Relaxed surfaces of Ta3Mo3N4 (P4mm)

Miller indices refer to the conventional cell with roughly a = 3.0 Å, c = 12.7 Å. A slab's termination, or an adsorbate's site, needn't be the most stable one. Unless it was free, the lattice is the bulk crystal's, which may come from another functional.

A (001) slab (3 Mo, 4 N and 3 Ta atoms), relaxed in r2SCAN with the first 4 atoms held:
10
Lattice="3.0291 0 0 0 3.0291 0 0 0 25.6375" pbc="T T F"
Ta 0 0 11.521
N 1.515 1.515 11.917
N 0 0 13.796
Ta 1.515 1.515 14.15
N 1.515 1.515 7.428
Ta 0 0 7.834
Mo 1.515 1.515 9.673
Mo 0 0 16.079
Mo 1.515 1.515 17.926
N 0 0 18.191

A (110) slab (15 Mo, 20 N and 15 Ta atoms), relaxed in r2SCAN with the first 10 atoms held:
50
Lattice="4.2838 0 0 0 12.6138 0 0 0 23.4677" pbc="T T F"
Ta 0 -0.001 11.734
Mo 2.142 1.855 11.734
Ta 0 3.692 11.734
N 2.142 4.088 11.734
N 0 5.967 11.734
Ta 2.142 6.321 11.734
Mo 0 8.224 11.734
Mo 2.142 10.015 11.734
N 0 10.359 11.734
N 2.142 12.235 11.734
N 2.142 3.983 7.277
N 0 6.033 7.305
N 0 10.252 7.315
N 2.142 12.375 7.28
Mo 2.142 1.848 7.516
Ta 0 3.879 7.539
Ta 0 12.369 7.536
Ta 2.142 6.089 7.551
Mo 0 8.193 7.574
Mo 2.142 10.221 7.647
Ta 2.142 0.021 9.588
Mo 0 1.855 9.554
Ta 2.142 3.692 9.582
N 0 4.098 9.575
N 2.142 5.964 9.586
Ta 0 6.349 9.561
Mo 2.142 8.234 9.61
Mo 0 10.007 9.564
N 2.142 10.389 9.636
N 0 12.224 9.564
N 2.142 10.389 13.832
Ta 2.142 0.021 13.88
Mo 0 1.855 13.914
Ta 2.142 3.692 13.885
N 0 4.098 13.892
N 2.142 5.964 13.881
Ta 0 6.349 13.907
Mo 2.142 8.234 13.857
Mo 0 10.007 13.903
N 0 12.224 13.904
Mo 2.142 10.221 15.82
Ta 0 3.879 15.929
Ta 2.142 6.089 15.917
Mo 0 8.193 15.893
Ta 0 12.369 15.931
Mo 2.142 1.848 15.951
N 2.142 3.983 16.19
N 0 6.033 16.163
N 0 10.252 16.153
N 2.142 12.375 16.187

A (211) slab (24 Mo, 32 N and 24 Ta atoms), relaxed in r2SCAN with the first 32 atoms held:
80
Lattice="6.7733 0 0 -2.7093 12.6864 0 0 0 25.2826" pbc="T T F"
Mo 5.419 4.798 10.628
Mo 0.677 11.204 10.621
N 5.419 2.676 10.856
N 0.677 8.983 10.86
Ta 5.419 0.435 11.096
Ta 0.677 6.763 11.098
Mo 0.677 3.09 11.492
Ta 2.709 9.449 11.491
N 0.677 0.883 11.73
N 2.709 7.187 11.734
Mo 2.709 4.943 11.975
Mo -2.032 11.349 11.968
N 2.709 2.821 12.203
N 4.741 9.128 12.206
Ta 2.709 0.58 12.443
Ta 4.741 6.908 12.445
Mo 4.741 3.235 12.839
Ta 0 9.594 12.838
N 4.741 1.027 13.076
N 0 7.332 13.081
Mo 0 5.088 13.322
Mo 2.032 11.493 13.315
N 0 2.965 13.55
N 2.032 9.272 13.553
Ta 0 0.724 13.79
Ta 2.032 7.052 13.792
Mo 2.032 3.38 14.186
Ta 4.064 9.738 14.185
N 2.032 1.172 14.423
N 4.064 7.477 14.428
Mo 4.064 5.232 14.669
Mo -0.677 11.638 14.662
N 2.141 0.206 7.601
N 4.189 6.608 7.675
Ta 4.169 8.659 7.685
Mo 2.256 2.266 7.812
N 4.258 2.451 7.919
N -0.616 8.743 7.983
Mo -0.776 10.961 7.972
Mo 4.01 4.555 8.066
Ta 4.091 0.315 8.526
Ta -0.638 6.564 8.541
Ta 1.244 9.165 8.816
Mo 6.026 2.842 8.882
N 6.093 0.551 9.019
N 1.366 6.869 8.978
Mo 3.415 11.048 9.188
Mo 1.355 4.657 9.28
N 1.313 2.53 9.509
N 3.333 8.835 9.509
Ta 1.281 0.312 9.676
Ta 3.29 6.621 9.694
Mo 3.413 2.932 10.136
Ta -1.37 9.261 10.149
N 3.391 0.737 10.386
N -1.368 7.037 10.389
N 4.102 3.1 14.874
N -0.672 9.436 14.904
Ta 4.079 0.905 15.135
Ta -0.672 7.256 15.148
Mo -0.539 3.536 15.542
Ta 1.43 9.884 15.591
N 6.156 1.329 15.773
N 1.406 7.636 15.771
Mo 1.354 5.4 16.026
Mo 3.384 11.792 16.081
N 1.333 3.268 16.318
N 3.374 9.605 16.307
Ta 1.472 0.987 16.468
Ta 3.504 7.405 16.461
Mo 3.325 3.599 16.661
Ta -1.384 9.95 16.764
Mo 5.505 5.564 17.198
N 3.334 1.372 17.298
N -1.425 7.763 17.324
Mo 0.793 11.889 17.28
N 5.284 3.571 17.545
Ta 5.294 1.558 17.566
Ta 0.568 7.823 17.59
N 0.555 9.87 17.645

A (212) slab (24 Mo, 32 N and 24 Ta atoms), relaxed in r2SCAN with the first 30 atoms held:
80
Lattice="6.7733 0 0 1.3547 12.9015 0 0 0 25.2893" pbc="T T F"
Mo 2.032 12.084 10.748
N 6.773 7.921 10.949
Ta 2.709 1.139 11.02
Mo 4.741 3.821 11.137
N 2.032 9.9 11.217
Mo 6.773 5.714 11.423
N 4.741 1.65 11.603
Ta 2.032 7.717 11.686
Ta 4.064 10.429 11.796
N 6.773 3.627 11.872
Mo 6.096 12.368 12.072
Ta 6.773 1.423 12.345
N 4.064 8.205 12.274
Mo 2.032 4.106 12.462
N 6.096 10.185 12.541
Mo 4.064 5.998 12.748
N 2.032 1.935 12.928
Ta 6.096 8.001 13.01
Ta 1.355 10.714 13.121
N 4.064 3.911 13.196
Mo 3.387 12.653 13.397
N 1.355 8.49 13.598
Ta 4.064 1.708 13.669
Mo 6.096 4.39 13.786
N 3.387 10.469 13.866
Mo 1.355 6.283 14.072
N 6.096 2.219 14.252
Ta 3.387 8.286 14.335
Ta 5.419 10.998 14.445
N 1.355 4.196 14.521
N 6.392 0.381 7.72
Mo 1.465 4.899 7.712
N 1.542 2.86 7.895
Ta 3.385 6.863 7.943
N 5.457 7.22 8.113
Ta 5.369 9.322 8.052
Mo 7.309 11.493 8.177
Ta 1.381 0.907 8.398
N 7.428 9.347 8.414
Mo 3.415 3.245 8.731
N 3.449 1.034 8.939
Mo 5.492 5.19 8.86
Ta 7.362 7.274 8.955
Ta 2.582 9.81 9.108
N 5.446 3.112 9.174
Mo 4.762 11.799 9.341
Ta 5.403 0.893 9.605
N 2.666 7.608 9.659
Mo 0.605 3.523 9.813
N 4.674 9.631 9.905
N 0.691 1.361 10.248
Mo 2.681 5.436 10.167
Ta 4.742 7.471 10.359
Ta 6.751 10.094 10.487
N 2.686 3.324 10.589
Mo 6.113 0.056 14.77
Ta 1.368 2.025 14.941
N 5.43 8.793 14.923
Mo 3.413 4.651 15.059
N 7.446 10.75 15.204
Mo 5.407 6.603 15.357
N 3.414 2.499 15.562
N 5.48 4.529 15.845
Ta 7.488 8.5 15.779
Ta 2.72 11.208 15.858
Mo 3.285 0.344 16.15
Ta 5.511 2.365 16.323
N 2.694 8.965 16.332
Mo 0.823 4.99 16.385
N 4.681 11.114 16.573
Mo 2.763 6.826 16.714
Ta 4.785 8.952 16.832
N 0.654 2.823 16.975
Ta 6.769 11.332 17.039
Mo 0.871 0.671 17.276
Ta 2.664 3.11 17.344
Mo 4.488 5.125 17.459
N 6.63 9.357 17.464
N 2.402 5.164 17.841
N 1.782 11.805 17.756

A (210) slab (24 Mo, 32 N and 24 Ta atoms), relaxed in r2SCAN with the first 30 atoms held:
80
Lattice="6.7733 0 0 0 12.6138 0 0 0 25.06" pbc="T T F"
Ta 4.064 0.001 10.837
N 4.064 2.255 10.837
Mo 4.064 4.389 10.837
N 4.064 6.647 10.837
Ta 4.064 8.922 10.837
N 6.096 0.379 11.514
Mo 6.096 2.599 11.514
Ta 6.096 6.293 11.514
N 6.096 8.526 11.514
Mo 6.096 10.759 11.514
Ta 1.355 0.001 12.191
N 1.355 2.255 12.191
Mo 1.355 4.389 12.191
N 1.355 6.647 12.191
Ta 1.355 8.922 12.191
N 3.387 0.379 12.869
Mo 3.387 2.599 12.869
Ta 3.387 6.293 12.869
N 3.387 8.526 12.869
Mo 3.387 10.759 12.869
Ta 5.419 0.001 13.546
N 5.419 2.255 13.546
Mo 5.419 4.389 13.546
N 5.419 6.647 13.546
Ta 5.419 8.922 13.546
N 0.677 0.379 14.223
Mo 0.677 2.599 14.223
Ta 0.677 6.293 14.223
N 0.677 8.526 14.223
Mo 0.677 10.759 14.223
N 0.755 0.173 7.337
N 0.786 8.649 7.413
Mo 0.64 10.795 7.544
Ta 0.817 6.61 7.649
Mo 0.916 2.159 7.706
N 2.902 2.396 7.891
N 2.799 6.62 7.942
Ta 2.738 0.167 8.248
Mo 2.657 4.441 8.223
Ta 2.723 8.909 8.232
N 4.748 8.575 8.733
N 4.745 0.325 8.758
Ta 4.632 6.38 8.847
Mo 4.824 10.775 8.784
Mo 4.677 2.578 8.936
Ta 6.712 0.037 9.425
N 6.742 2.261 9.424
Mo 6.723 4.406 9.404
Ta 6.699 8.913 9.429
N 6.725 6.66 9.476
N 2.043 0.384 10.148
Mo 2.036 2.599 10.123
Ta 2.017 6.335 10.132
N 2.031 8.545 10.146
Mo 2.037 10.767 10.131
N 2.753 2.261 14.846
Ta 2.732 0.037 14.921
Mo 2.734 4.401 14.864
N 2.724 6.655 14.896
Ta 2.73 8.902 14.927
N 4.786 0.409 15.583
Mo 4.865 2.636 15.619
N 4.779 8.531 15.59
Ta 4.825 6.299 15.654
Mo 4.802 10.772 15.705
Ta 0.095 0.06 16.205
Mo 0.012 4.41 16.187
Ta 0.088 8.829 16.21
N 6.758 2.279 16.333
N 6.764 6.602 16.334
Mo 2.002 2.455 16.679
Ta 2.025 6.499 16.785
Mo 2.071 10.755 16.896
N 1.95 0.226 17.147
N 1.948 8.647 17.163
Ta 3.92 0.384 17.417
Mo 3.893 4.464 17.402
Ta 3.944 8.604 17.456
N 3.935 2.39 17.586
N 3.966 6.594 17.66

A (213) slab (24 Mo, 32 N and 24 Ta atoms), relaxed in r2SCAN with the first 32 atoms held:
80
Lattice="6.7733 0 0 -1.3547 13.2524 0 0 0 25.2845" pbc="T T F"
Mo 6.096 0.935 10.714
Mo 5.419 7.501 10.733
Ta 1.355 2.909 10.789
Ta 0.677 9.521 10.794
N 3.387 3.476 11.318
N 2.709 10.065 11.33
N 5.419 5.47 11.387
N 4.741 12.061 11.399
Mo 0.677 6.005 11.927
Ta 0 12.646 11.922
Mo 3.387 1.35 12.003
Mo 2.709 7.917 12.022
Ta 5.419 3.324 12.079
Ta 4.741 9.936 12.083
N 0.677 3.891 12.608
N 0 10.481 12.619
N 2.709 5.885 12.677
N 2.032 12.477 12.688
Mo 4.741 6.42 13.216
Ta 4.064 13.061 13.211
Mo 0.677 1.766 13.292
Mo 0 8.332 13.312
Ta 2.709 3.74 13.368
Ta 2.032 10.351 13.373
N 4.741 4.307 13.897
N 4.064 10.896 13.909
N 0 6.3 13.966
N -0.677 12.892 13.977
Ta 2.709 0.224 14.501
Mo 2.032 6.836 14.505
Mo 4.741 2.181 14.582
Mo 4.064 8.748 14.601
N 5.054 1.825 7.561
N -0.593 10.734 7.642
Mo 4.569 0.105 8.223
Ta 0.034 2.293 8.34
Ta 1.271 11.133 8.263
Mo 4.082 6.716 8.351
Ta -0.662 8.832 8.354
Mo 2.153 4.615 8.457
N 2.083 2.48 8.629
N 4.202 4.66 8.618
N 1.42 9.059 8.61
N 3.364 11.235 8.744
Ta 5.326 11.795 9.225
Mo 2.113 0.506 9.371
Ta 4.055 2.573 9.372
Mo 6.052 5.194 9.387
Mo 1.368 7.072 9.439
Ta 3.304 9.156 9.456
N 6.102 3.063 10.055
N 5.381 9.651 10.06
N 0.651 11.627 10.103
N 1.308 5.041 10.17
Mo 3.416 5.556 10.613
Ta 2.714 12.19 10.668
Ta -0.006 4.169 14.65
Ta -0.7 10.816 14.638
N 2.045 4.727 15.139
N 4.077 6.688 15.197
N 1.374 11.334 15.182
N 4.773 0.049 15.266
Ta 0.051 0.646 15.846
Mo 1.319 9.163 15.82
Ta 4.112 4.65 15.925
Mo -0.695 7.226 15.891
Mo 2.027 2.642 15.99
Ta 3.467 11.182 16.062
N 6.048 5.115 16.605
N 1.267 7.238 16.628
N 5.422 11.729 16.564
N 1.985 0.608 16.658
Ta 1.267 5.153 16.937
Mo 3.337 7.449 16.878
Ta 4.041 0.76 17.023
Mo 5.838 2.909 16.964
Mo 5.557 9.577 17.014
Ta 0.713 11.769 17.017
N 5.026 7.852 17.69
N 2.59 12.152 17.704

A (312) slab (33 Mo, 44 N and 33 Ta atoms), relaxed in r2SCAN with the first 42 atoms held:
110
Lattice="9.5789 0 0 3.8316 12.7585 0 0 0 25.7121" pbc="T T F"
Mo 4.789 5.059 10.972
Mo 6.705 11.5 10.962
Mo 9.579 3.289 11.24
Ta 11.495 9.683 11.238
N 4.789 2.948 11.292
N 6.705 9.292 11.298
Ta 4.789 0.72 11.631
N 9.579 1.093 11.574
Ta 6.705 7.084 11.633
N 11.495 7.434 11.58
Mo 1.916 5.203 11.919
Mo 3.832 11.644 11.909
N 1.916 3.092 12.239
Mo 6.705 3.433 12.188
N 3.832 9.436 12.245
Ta 8.621 9.827 12.185
N 6.705 1.237 12.521
N 8.621 7.578 12.527
Ta 1.916 0.864 12.578
Ta 3.832 7.228 12.58
Mo 8.621 5.346 12.866
Mo 10.537 11.788 12.856
Mo 3.832 3.576 13.135
Ta 5.747 9.971 13.132
N 8.621 3.236 13.186
N 10.537 9.58 13.192
Ta 8.621 1.008 13.525
N 3.832 1.381 13.468
Ta 10.537 7.372 13.527
N 5.747 7.722 13.474
Mo 5.747 5.49 13.813
Mo 7.663 11.932 13.803
N 5.747 3.38 14.133
Mo 10.537 3.72 14.082
N 7.663 9.723 14.139
Ta 12.453 10.115 14.079
N 0.958 1.525 14.415
N 2.874 7.866 14.421
Ta 5.747 1.152 14.472
Ta 7.663 7.516 14.474
Mo 2.874 5.634 14.76
Mo 4.789 12.076 14.75
Mo 2.277 2.482 7.747
Ta 3.916 8.702 7.694
N 2.16 0.301 7.791
N 4.335 2.541 7.769
N 3.977 6.666 7.8
Mo 3.854 4.546 8.197
Mo 5.647 11.129 8.187
N 5.818 8.896 8.332
Ta 10.558 8.956 8.568
N 8.66 0.517 8.718
N 10.552 6.938 8.745
Mo 8.707 2.534 8.828
Ta 3.899 0.685 8.871
Ta 5.779 6.739 8.941
Mo 12.555 11.269 8.963
Mo 10.569 4.801 9.105
N 1.059 2.638 9.29
Mo 5.59 2.967 9.377
N 2.88 8.948 9.417
Ta 7.587 9.327 9.375
N 7.694 7.109 9.641
Ta 1.006 0.455 9.682
N 5.804 0.737 9.657
Ta 2.86 6.743 9.693
Mo 9.572 11.347 9.926
Mo 7.651 4.934 10.024
Mo 2.895 3.169 10.289
Ta 4.777 9.529 10.308
N 7.55 2.805 10.391
N 9.574 9.145 10.358
Ta 7.603 0.571 10.638
N 2.903 0.949 10.638
Ta 9.513 6.928 10.627
N 4.79 7.29 10.648
N 2.875 3.503 15.064
Mo 7.732 3.872 15.07
N 4.778 9.878 15.076
Ta 9.629 10.272 15.081
N 9.577 8.025 15.348
Ta 2.88 1.288 15.409
N 7.67 1.675 15.359
Ta 4.792 7.682 15.404
Mo 9.573 5.795 15.697
Mo 11.462 12.229 15.772
Mo 4.817 3.998 15.928
Ta 6.716 10.41 16.013
N 9.519 3.689 16.087
N 11.463 10.066 16.072
N 4.777 1.854 16.301
Ta 11.56 7.884 16.346
N 6.711 8.219 16.304
Ta 9.646 1.451 16.35
Mo 1.857 4.058 16.697
Mo 6.64 5.932 16.655
Mo 8.593 12.328 16.715
Ta 3.801 10.468 16.794
N 6.696 3.917 16.999
N 8.614 10.235 17.005
Ta 6.662 1.906 17.121
Ta 8.629 8.233 17.146
N 1.856 1.874 17.371
Mo 3.954 6.097 17.439
N 3.739 8.296 17.397
Mo 5.896 12.471 17.53
N 3.703 4.142 17.87
N 5.604 10.48 17.95
Ta 3.719 2.152 18.009
Ta 5.653 8.442 18.011

A (213) slab (24 Mo, 32 N and 24 Ta atoms), relaxed in r2SCAN with the first 30 atoms held:
80
Lattice="6.7733 0 0 -1.3547 13.2524 0 0 0 24.6909" pbc="T T F"
Mo 3.387 5.589 10.637
Ta 2.709 12.23 10.632
Mo 6.096 0.935 10.714
Mo 5.419 7.501 10.733
Ta 1.355 2.909 10.789
Ta 0.677 9.521 10.794
N 3.387 3.476 11.318
N 2.709 10.065 11.33
N 5.419 5.47 11.387
N 4.741 12.061 11.399
Mo 0.677 6.005 11.927
Ta 0 12.646 11.922
Mo 3.387 1.35 12.003
Mo 2.709 7.917 12.022
Ta 5.419 3.324 12.079
Ta 4.741 9.936 12.083
N 0.677 3.891 12.608
N 0 10.481 12.619
N 2.709 5.885 12.677
N 2.032 12.477 12.688
Mo 4.741 6.42 13.216
Ta 4.064 13.061 13.211
Mo 0.677 1.766 13.292
Mo 0 8.332 13.312
Ta 2.709 3.74 13.368
Ta 2.032 10.351 13.373
N 4.741 4.307 13.897
N 4.064 10.896 13.909
N 0 6.3 13.966
N -0.677 12.892 13.977
N 5.026 1.848 7.55
N 4.316 8.417 7.558
N -0.549 10.842 7.627
N 0.192 4.339 7.733
Mo 4.583 0.13 8.211
Ta 0.012 2.399 8.246
Mo 3.929 6.714 8.323
Ta -0.697 8.927 8.257
Ta 1.306 11.175 8.263
Mo 2.056 4.519 8.441
N 2.091 2.429 8.621
N 4.133 4.654 8.734
N 1.404 9.135 8.677
N 3.396 11.272 8.751
Ta 5.35 11.839 9.231
Mo 6.021 5.238 9.293
Mo 2.118 0.537 9.367
Ta 4.071 2.578 9.405
Ta 3.371 9.17 9.404
Mo 1.385 7.153 9.505
N 6.11 3.081 10.04
N 5.426 9.671 10.034
N 0.663 11.645 10.102
N 1.32 5.08 10.173
Ta 2.703 0.189 14.509
Mo 2.033 6.825 14.528
Mo 4.05 8.766 14.533
Mo 4.78 2.198 14.611
Ta 0.007 4.214 14.656
Ta -0.694 10.81 14.687
N 4.795 0.09 15.247
N 2.085 4.724 15.168
N 4.143 6.739 15.216
N 1.397 11.316 15.17
Ta 0.07 0.588 15.879
Mo -0.641 7.363 15.881
Mo 1.363 9.203 15.889
Mo 2.034 2.611 15.964
Ta 4.171 4.668 15.951
Ta 3.48 11.224 15.971
N 6.085 5.179 16.613
N 1.981 0.604 16.732
N 1.254 7.278 16.706
N 5.397 11.721 16.67
Mo 3.326 7.619 16.791
Ta 4.032 0.92 16.924
Ta 1.312 5.215 16.945
Mo 6.024 2.977 16.985
Mo 5.361 9.485 16.987
Ta 0.654 11.776 16.976

A (310) slab (33 Mo, 44 N and 33 Ta atoms), relaxed in r2SCAN with the first 30 atoms held:
110
Lattice="9.5789 0 0 0 12.6138 0 0 0 24.4789" pbc="T T F"
Ta 7.663 0.001 11.282
N 2.874 0.379 11.282
N 7.663 2.255 11.282
Mo 2.874 2.599 11.282
Mo 7.663 4.389 11.282
Ta 2.874 6.293 11.282
N 7.663 6.647 11.282
N 2.874 8.526 11.282
Ta 7.663 8.922 11.282
Mo 2.874 10.759 11.282
Ta 4.789 0.001 12.239
N 0 0.379 12.239
N 4.789 2.255 12.239
Mo 0 2.599 12.239
Mo 4.789 4.389 12.239
Ta 0 6.293 12.239
N 4.789 6.647 12.239
N 0 8.526 12.239
Ta 4.789 8.922 12.239
Mo 0 10.759 12.239
Ta 1.916 0.001 13.197
N 6.705 0.379 13.197
N 1.916 2.255 13.197
Mo 6.705 2.599 13.197
Mo 1.916 4.389 13.197
Ta 6.705 6.293 13.197
N 1.916 6.647 13.197
N 6.705 8.526 13.197
Ta 1.916 8.922 13.197
Mo 6.705 10.759 13.197
N 4.852 0.228 7.397
N 0.064 2.372 7.382
N 0.06 6.591 7.399
N 4.85 8.61 7.416
Mo 4.69 10.805 7.545
Ta 0.116 0.37 7.603
Mo 9.564 4.443 7.603
Ta 4.882 6.588 7.633
Ta 0.104 8.621 7.6
Mo 4.969 2.291 7.756
N 6.886 2.279 8.322
N 6.74 6.608 8.312
N 1.935 8.541 8.329
N 1.913 0.314 8.378
Mo 1.999 10.744 8.382
Ta 6.694 0.141 8.458
Mo 6.757 4.378 8.478
Ta 1.855 6.29 8.452
Ta 6.659 8.911 8.451
Mo 1.829 2.579 8.586
Mo 8.625 10.763 9.232
Ta 3.8 0.013 9.328
N 3.775 2.241 9.318
Mo 3.823 4.391 9.304
Ta 8.545 6.321 9.322
Ta 3.773 8.89 9.33
N 8.669 0.392 9.371
Mo 8.678 2.604 9.367
N 3.819 6.643 9.374
N 8.618 8.532 9.361
N 5.762 0.372 10.307
Mo 5.757 2.579 10.259
Ta 5.747 6.303 10.309
N 0.963 6.641 10.311
N 5.747 8.53 10.307
Ta 0.952 8.915 10.317
Mo 5.727 10.757 10.286
Ta 0.954 12.559 10.345
N 0.956 2.217 10.392
Mo 0.94 4.394 10.356
N 8.623 2.217 14.087
Mo 8.639 4.394 14.123
Ta 8.625 12.559 14.134
N 3.817 0.372 14.172
Mo 3.822 2.579 14.22
Ta 3.832 6.303 14.17
N 8.616 6.641 14.168
N 3.832 8.53 14.172
Ta 8.627 8.915 14.162
Mo 3.852 10.757 14.192
N 0.91 0.392 15.108
Mo 0.901 2.604 15.112
N 5.76 6.643 15.105
N 0.961 8.532 15.118
Ta 5.806 8.89 15.149
Ta 5.779 0.013 15.151
N 5.803 2.241 15.161
Mo 5.756 4.391 15.175
Ta 1.034 6.321 15.157
Mo 0.954 10.763 15.247
Mo 7.75 2.579 15.893
Ta 2.884 0.141 16.021
Mo 2.822 4.378 16.001
Ta 7.724 6.29 16.027
Ta 2.92 8.911 16.028
N 7.666 0.314 16.101
N 7.644 8.541 16.149
Mo 7.58 10.744 16.097
N 2.693 2.279 16.157
N 2.839 6.608 16.167
Mo 4.61 2.291 16.723
Ta 4.696 6.588 16.846
Ta 9.463 0.37 16.876
Mo 0.015 4.443 16.875
Ta 9.475 8.621 16.879
Mo 4.889 10.805 16.934
N 4.727 0.228 17.082
N 9.514 2.372 17.097
N 9.518 6.591 17.08
N 4.729 8.61 17.063

A (112) slab (18 Mo, 24 N and 18 Ta atoms), relaxed in r2SCAN with the first 22 atoms held:
60
Lattice="4.2838 0 0 0 13.3214 0 0 0 28.4936" pbc="T T F"
Mo 0 5.032 12.245
Mo 0 11.634 12.224
Ta 2.142 0.052 12.815
Mo 2.142 6.728 12.82
N 0 0.427 12.943
N 0 7.054 12.931
N 2.142 2.206 13.547
N 2.142 8.83 13.534
Ta 0 2.542 13.661
Ta 0 9.188 13.656
Mo 2.142 4.344 14.273
Mo 2.142 10.945 14.253
Mo 0 6.039 14.849
Ta 0 12.685 14.844
N 2.142 6.365 14.959
N 2.142 13.06 14.971
N 0 1.518 15.575
N 0 8.142 15.563
Ta 2.142 1.853 15.689
Ta 2.142 8.499 15.684
Mo 0 3.655 16.301
Mo 0 10.256 16.281
N 0 11.175 7.557
Ta 2.142 11.435 7.799
Mo 0 13.166 8.291
N 0 1.899 8.675
Ta 2.142 1.669 8.906
N 2.142 3.76 9.366
N 2.142 10.263 9.449
Ta 0 3.753 9.629
Ta 0 10.55 9.586
Mo 2.142 12.373 10.212
Mo 2.142 5.662 10.328
Ta 0 0.804 10.796
N 2.142 7.679 10.822
N 2.142 1.174 10.893
Mo 0 7.341 10.902
N 0 2.914 11.497
N 0 9.5 11.496
Ta 2.142 9.795 11.542
Ta 2.142 3.263 11.629
Mo 2.142 5.413 16.918
Ta 2.142 11.972 16.869
N 0 5.699 16.993
N 0 12.335 17.017
N 2.142 0.775 17.601
N 2.142 7.515 17.628
Ta 0 7.842 17.638
Ta 0 1.112 17.705
Mo 2.142 2.946 18.279
Mo 2.142 9.578 18.279
Mo 0 4.722 18.943
Ta 0 11.476 18.876
N 2.142 4.984 18.987
N 2.142 11.483 19.174
Ta 2.142 0.235 19.57
N 0 0.069 19.795
Mo 0 2.195 20.13
Mo 2.142 3.916 20.645
N 0 4.035 20.943

A (313) slab (33 Mo, 44 N and 33 Ta atoms), relaxed in r2SCAN with the first 48 atoms held:
110
Lattice="9.5789 0 0 0.9579 12.937 0 0 0 25.7507" pbc="T T F"
N 0.958 2.071 10.745
Ta 5.747 1.703 10.829
Mo 2.874 6.195 10.788
N 4.789 10.44 10.803
Mo 7.663 4.449 11.186
N 9.579 8.608 11.221
Mo 1.916 12.831 11.241
N 2.874 4.113 11.262
Ta 4.789 8.263 11.299
Ta 6.705 11.039 11.649
N 7.663 2.284 11.679
Mo 9.579 6.407 11.722
N 1.916 10.653 11.737
Ta 2.874 1.916 11.763
Mo 4.789 4.662 12.12
Mo 7.663 0.107 12.175
N 9.579 4.326 12.196
Ta 1.916 8.476 12.233
N 6.705 8.821 12.155
N 4.789 2.497 12.613
Ta 3.832 11.252 12.583
Ta 9.579 2.129 12.697
Mo 6.705 6.62 12.656
N 8.621 10.866 12.671
Mo 4.789 0.319 13.109
N 6.705 4.539 13.13
Mo 1.916 4.875 13.054
N 3.832 9.034 13.089
Ta 8.621 8.689 13.167
N 1.916 2.71 13.547
Ta 0.958 11.465 13.517
Ta 6.705 2.341 13.631
Mo 3.832 6.833 13.59
N 5.747 11.079 13.605
Mo 1.916 0.532 14.043
Mo 8.621 5.087 13.988
N 0.958 9.247 14.023
N 3.832 4.752 14.064
Ta 5.747 8.902 14.101
N 8.621 2.922 14.481
Mo 0.958 7.046 14.524
N 2.874 11.291 14.539
Ta 7.663 11.677 14.451
Ta 3.832 2.554 14.565
Mo 5.747 5.3 14.922
Mo 8.621 0.745 14.977
N 0.958 4.965 14.998
N 7.663 9.459 14.957
Mo 0.391 3.312 7.763
N 2.435 3.344 7.799
N 0.232 1.199 7.937
N 3.9 9.721 8.105
Mo 2.024 5.397 8.172
Ta 8.633 9.854 8.191
N 8.66 7.861 8.403
Mo 10.408 12.259 8.473
Ta 3.812 7.767 8.633
Mo 6.807 3.537 8.838
N 0.939 10.05 8.833
N 6.735 1.513 8.883
Mo 8.716 5.799 8.913
Ta 5.617 10.233 8.913
Ta 2 1.594 9.026
N 8.737 3.656 9.273
N 5.774 8.1 9.301
Mo 7.727 12.469 9.296
Mo 3.681 3.891 9.405
Ta 0.945 7.835 9.39
Ta 2.797 10.649 9.672
Ta 8.677 1.521 9.824
N 3.92 1.742 9.806
Mo 5.719 5.976 9.852
N 7.647 10.198 9.882
Mo 0.986 4.258 10.237
Ta 7.591 7.999 10.313
N 2.844 8.403 10.313
Mo 4.832 12.611 10.253
N 5.652 3.885 10.389
Ta 9.574 10.793 10.737
Ta 2.876 9.173 15.013
N 5.729 3.149 15.387
Mo 7.624 7.276 15.4
Ta 0.967 2.761 15.503
N 9.606 11.483 15.477
Ta 4.864 11.961 15.451
Mo 2.921 5.489 15.823
N 4.828 9.721 15.862
Mo 5.808 0.991 16.044
N 7.566 5.291 15.994
Ta 9.664 9.248 16.077
Ta 7.699 3.204 16.316
N 2.859 3.386 16.341
Mo 4.729 7.462 16.381
Ta 1.924 12.154 16.385
N 6.695 11.784 16.463
Mo 9.52 5.662 16.585
Ta 6.812 9.591 16.829
Mo 2.83 1.189 16.917
N 4.79 5.47 16.884
N 1.909 9.847 16.942
Ta 4.734 3.459 17.149
Mo 2.062 7.648 17.183
Ta 8.62 11.978 17.179
N 9.465 3.554 17.382
N 3.793 12.046 17.356
Mo 9.219 1.308 17.482
Ta 3.794 10.053 17.538
N 1.802 5.725 17.742
N 8.529 10.066 17.699
Ta 1.731 3.749 18.007
